Relaxed surfaces of Sc4Hf3O12 (P-1)

Miller indices refer to the conventional cell with roughly a = 6.1 Å, b = 6.1 Å, c = 12.2 Å, alpha = 99.4°, beta = 99.3°, gamma = 99.6°. A slab's termination, or an adsorbate's site, needn't be the most stable one. Unless it was free, the lattice is the bulk crystal's, which may come from another functional.

A (-211) slab (24 Hf, 96 O and 32 Sc atoms), relaxed in r2SCAN:
152
Lattice="12.7755 0 0 -4.517 11.9744 0 0 0 27.0795" pbc="T T F"
O 2.013 2.551 7.618
O -0.609 11.919 7.625
O 3.08 10.402 7.975
O 0.517 5.635 8.096
O 0.013 9.453 8.212
Hf 1.313 11.138 8.165
O -3.862 11.503 8.216
O 6.102 1.186 8.323
Sc 3.978 1.798 8.416
O 11.47 2.447 8.5
Sc 2.107 4.34 8.585
Hf 0.577 1.554 8.702
Hf 0.226 7.557 8.714
O 4.092 3.834 8.847
Sc -1.916 10.957 8.799
O 9.792 5.149 8.888
O 5.904 11.246 8.914
Sc -1.083 4.408 9.014
O 7.503 8.522 8.996
O 8.499 2.372 9.47
Sc 9.19 7.412 9.514
O 2.38 0.926 9.619
O -1.386 7.096 9.639
O 4.164 8.07 9.579
Sc 4.208 10.199 9.631
Hf 7.678 10.446 9.597
Sc 10.231 1.139 9.695
O -2.971 9.446 9.653
O 0.779 3.387 9.754
Hf 8.296 4.347 9.951
O 7.572 6.193 9.983
O 1.591 11.241 10.127
Hf 6.863 1.346 10.241
Sc 6.055 7.598 10.181
O 12.279 0.593 10.298
O 4.779 1.787 10.447
O 1.141 7.831 10.356
O 2.567 5.239 10.472
O 8.593 0.103 10.747
Hf 4.394 4.05 10.842
O 6.526 3.545 10.865
O 5.866 9.545 10.872
O -1.008 10.861 10.905
O -1.097 4.689 11.034
Sc 3.073 7.201 11.015
O 4.944 6.08 11.171
Sc 0.873 9.762 11.333
Hf 3.26 0.914 11.483
O 9.693 7.561 11.541
O 10.435 1.851 11.711
O 2.864 2.935 11.696
Sc 1.177 4.127 11.663
Hf -1.074 6.688 11.718
Sc -2.557 9.675 11.698
O 8.231 10.223 11.653
O 8.987 4.513 11.763
O 2.845 9.193 11.782
Sc 12.313 0.755 12.325
O -0.663 8.59 12.344
O 1.59 0.247 12.449
O 6.868 1.307 12.389
O 6.843 7.483 12.448
O 0.655 6.004 12.529
O -0.073 2.829 12.649
Hf 10.723 3.63 12.635
Sc 8.964 0.694 12.728
Sc 8.622 6.349 12.796
Hf 6.577 9.573 12.77
Sc 6.881 3.304 13.034
O 4.9 4.233 13.01
O 6.214 11.555 13.101
O 3.321 6.81 13.203
O -2.078 5.773 13.26
Hf 5.325 6.282 13.288
O 1.065 10.455 13.272
O 3.957 0.991 13.425
O 8.828 2.703 13.655
O 7.203 5.213 13.807
Hf 2.943 9.386 13.791
O -2.429 9.896 13.819
O 4.948 8.859 13.877
Sc 5.904 0.39 14.045
O 2.054 4.114 13.978
O 3.369 11.435 14.069
Hf 1.692 6.095 14.309
Sc -0.353 9.319 14.284
Hf 2.063 0.063 14.444
O 0.083 0.864 14.43
Sc 3.821 3 14.351
O 11.195 3.447 14.63
O 1.425 8.185 14.632
O 7.614 9.664 14.551
O 5.917 2.387 14.69
O 8.932 7.078 14.736
Sc 0.472 2.939 14.755
O 5.423 6.476 15.298
O -0.719 11.155 15.317
O 9.921 0.759 15.384
O 2.351 1.843 15.368
O 0.037 5.445 15.427
Sc -1.95 5.993 15.382
Hf 9.342 8.98 15.362
Sc 7.092 11.541 15.416
O -1.424 8.107 15.538
Hf 9.525 2.78 15.596
Sc 7.396 5.906 15.746
O 3.325 9.589 15.909
O -3.41 10.979 16.045
Sc 5.196 8.467 16.065
O 6.259 0.149 16.214
O 9.276 4.807 16.174
O 2.402 6.123 16.208
Hf 3.875 11.618 16.238
O 4.192 3.591 16.332
O 8.006 1.906 16.632
O 5.701 10.429 16.608
O 7.127 7.837 16.723
Hf 5.922 2.348 16.838
O 0.506 3.101 16.781
Sc 2.213 8.07 16.899
O 6.677 4.428 16.953
O 0.696 9.475 17.097
Hf -0.027 11.321 17.129
O 12.006 0.307 17.325
Sc 2.554 2.554 17.384
Sc 4.06 5.47 17.449
O -1.536 6.222 17.426
O -3.121 8.572 17.441
O 10.406 2.768 17.46
Hf 0.59 5.222 17.483
O 4.104 7.599 17.501
O 4.286 1.322 17.61
Sc -0.921 8.256 17.566
O 0.766 7.146 18.084
Sc -3.425 11.26 18.066
O 2.365 4.422 18.166
O -1.524 10.519 18.191
O 4.176 11.834 18.233
Sc 10.184 4.711 18.281
Hf -0.567 2.139 18.377
Hf 8.043 8.111 18.366
Sc 6.161 11.329 18.494
O 1.315 1.247 18.58
Sc 8.808 1.896 18.663
O 6.683 2.508 18.756
O -0.645 4.165 18.864
Hf 6.955 4.531 18.915
O 8.256 6.215 18.867
O 7.752 10.033 18.984
O 5.188 5.266 19.104
O 10.772 1.143 19.462
O 8.877 3.749 19.455

A (102) slab (18 Hf, 72 O and 24 Sc atoms), relaxed in r2SCAN:
114
Lattice="6.1524 0 0 0.0776 18.6962 0 0 0 27.3294" pbc="T T F"
O 1.622 8.277 7.535
O 1.733 17.625 7.57
Sc 1.507 0.667 8.43
O 5.708 1.304 8.417
Sc 1.53 10.097 8.404
O 5.725 10.759 8.441
Sc 0.979 16.442 8.848
Hf 0.887 7.141 8.906
O 5.031 7.514 8.878
O 5.039 16.79 8.876
O 1.729 12.054 9.017
O 1.725 2.655 9.071
Sc 6.025 3.16 9.645
O 0.124 5.318 9.639
Hf 6.06 12.53 9.709
O 0.16 14.643 9.678
Hf 4.956 9.398 9.787
O 3.064 9.989 9.78
Hf 5.066 18.686 9.756
O 3.069 0.627 9.866
O 4.082 13.388 9.935
O 4.03 3.995 10.012
O 0.819 8.838 10.007
O 0.876 18.129 10.032
Sc 4.323 6.005 10.215
Hf 4.377 15.418 10.252
O 2.307 6.644 10.374
O 2.384 15.891 10.413
Hf 2.88 2.519 10.749
Sc 2.902 11.89 10.752
O 5.318 1.678 10.982
O 5.363 11.066 10.974
O 1.096 3.517 11.444
O 4.367 8.244 11.417
O 1.078 12.862 11.423
O 4.395 17.425 11.367
Sc 2.305 8.608 11.549
Sc 2.34 17.92 11.541
Sc 0.973 5.562 11.715
Sc 1.048 14.892 11.74
O 5.05 5.754 12.11
O 5.11 14.977 12.094
O 1.857 1.151 12.188
O 1.965 10.493 12.216
O 0.837 7.53 12.588
O 0.923 16.814 12.643
O 3.811 2.848 12.693
O 3.809 12.208 12.701
Hf 0.113 2.13 12.803
Sc 0.202 11.472 12.81
O 2.288 5.467 13.252
Hf 5.114 7.88 13.347
O 2.339 14.781 13.336
Sc 5.156 17.263 13.325
Hf 4.099 4.644 13.633
O 3.102 17.935 13.639
O 5.21 0.649 13.69
O 3.076 8.598 13.654
O 5.236 9.987 13.676
Hf 4.214 13.941 13.697
Sc 3.157 1.321 14.004
O 5.974 3.804 13.993
Hf 3.199 10.705 13.983
O 6.025 13.117 14.077
Sc 1.958 7.113 14.519
Hf 2.047 16.455 14.527
O 4.504 6.376 14.628
O 4.502 15.737 14.636
O 1.238 1.77 14.686
O 1.323 11.054 14.741
O 0.196 8.092 15.113
O 0.303 17.434 15.141
O 3.203 3.608 15.236
O 3.263 12.83 15.22
Sc 1.112 3.692 15.59
Sc 1.188 13.022 15.615
Sc 5.972 0.664 15.789
Sc 6.008 9.977 15.78
O 1.082 5.722 15.907
O 3.945 10.341 15.913
O 1.064 15.067 15.885
O 3.918 1.16 15.963
O 2.995 16.907 16.348
O 2.95 7.518 16.355
Sc 5.411 6.694 16.577
Hf 5.433 16.065 16.58
O 5.929 2.694 16.916
O 6.006 11.94 16.955
Hf 3.936 3.167 17.077
Sc 3.99 12.58 17.115
O 1.285 0.455 17.297
O 1.341 9.747 17.323
O 4.283 14.589 17.318
O 4.231 5.197 17.394
O 5.249 8.595 17.549
Hf 3.357 9.186 17.543
O 5.244 17.957 17.463
Hf 2.253 6.054 17.62
Hf 3.324 18.594 17.573
O 2.001 3.941 17.652
O 2.036 13.267 17.691
Sc 2.287 15.425 17.685
O 0.432 6.531 18.313
O 0.436 15.929 18.258
Hf 1.274 11.443 18.423
O 3.274 1.795 18.453
Sc 1.181 2.142 18.482
O 3.282 11.071 18.452
O 2.588 7.826 18.889
Sc 0.63 8.488 18.926
O 2.605 17.28 18.913
Sc 0.654 17.918 18.899
O 0.427 0.959 19.76
O 0.539 10.307 19.794

A (10-1) slab (12 Hf, 48 O and 16 Sc atoms), relaxed in r2SCAN:
76
Lattice="6.1524 0 0 -3.0327 12.3888 0 0 0 28.026" pbc="T T F"
O 0.62 8.25 7.5
O -0.484 5.143 8.443
Sc 1.398 9.857 8.396
O 3.386 9.515 8.581
Hf 0.449 6.901 8.853
O 2.156 11.832 8.956
O 2.215 6.153 9.429
O -0.198 10.65 9.518
Hf -0.761 3.703 9.73
Hf -2.172 11.304 9.659
O 2.025 0.682 9.826
Sc 3.292 7.99 9.956
O 1.355 8.579 10.016
O -0.909 7.356 10.334
Sc 3.891 0.01 10.441
O 1.013 3.477 10.404
O 4.696 2.017 10.718
O 4.401 4.636 11.114
Sc 2.301 5 11.123
O -2.226 9.711 11.085
Sc -0.11 9.357 11.173
O -2.803 12.264 11.422
Sc 1.312 1.639 11.504
O 3.076 6.869 11.867
O 1.129 10.804 11.903
Sc -1.077 6.348 12.244
O 3.031 0.823 12.375
O 0.822 5.601 12.444
O 2.386 3.388 12.618
Hf 3 10.723 12.687
Hf 4.216 2.522 12.756
O 0.15 8.09 12.777
O 0.075 2.02 13.294
O -1.168 10.534 13.404
Hf 1.918 7.167 13.499
O 4.92 4.295 13.712
O 2.774 9.037 13.839
Sc 0.88 4.02 13.966
Sc 0.166 12.01 14.059
O 4.425 6.993 14.187
O 2.278 11.735 14.314
Hf -0.872 8.863 14.527
O 2.214 5.496 14.622
O 4.004 1.621 14.732
O 0.896 7.939 15.249
Hf -0.137 1.119 15.27
Hf 4.198 5.307 15.339
O 1.693 0.253 15.408
O 0.224 10.429 15.582
O 1.048 2.818 15.651
Sc 2.123 9.682 15.782
O -0.083 5.226 16.123
O -2.03 9.161 16.159
Sc 2.767 2.002 16.522
O 3.849 3.766 16.603
O 3.272 6.318 16.941
Sc 1.156 6.673 16.853
Sc -1.255 11.03 16.903
O 2.798 11.394 16.912
O 5.535 1.624 17.308
O 3.066 0.164 17.622
Sc 0.188 3.631 17.585
O 1.956 8.674 17.692
O -0.309 7.451 18.01
Sc 3.907 8.04 18.07
O 2.054 2.959 18.2
Hf 1.807 12.326 18.295
Hf 3.218 4.726 18.367
O 1.245 5.379 18.507
O -1.169 9.877 18.597
O 5.043 4.198 19.07
Hf 0.597 9.129 19.173
O 3.812 6.515 19.445
Sc -0.352 6.173 19.63
O 1.53 10.887 19.583
O 0.426 7.78 20.525
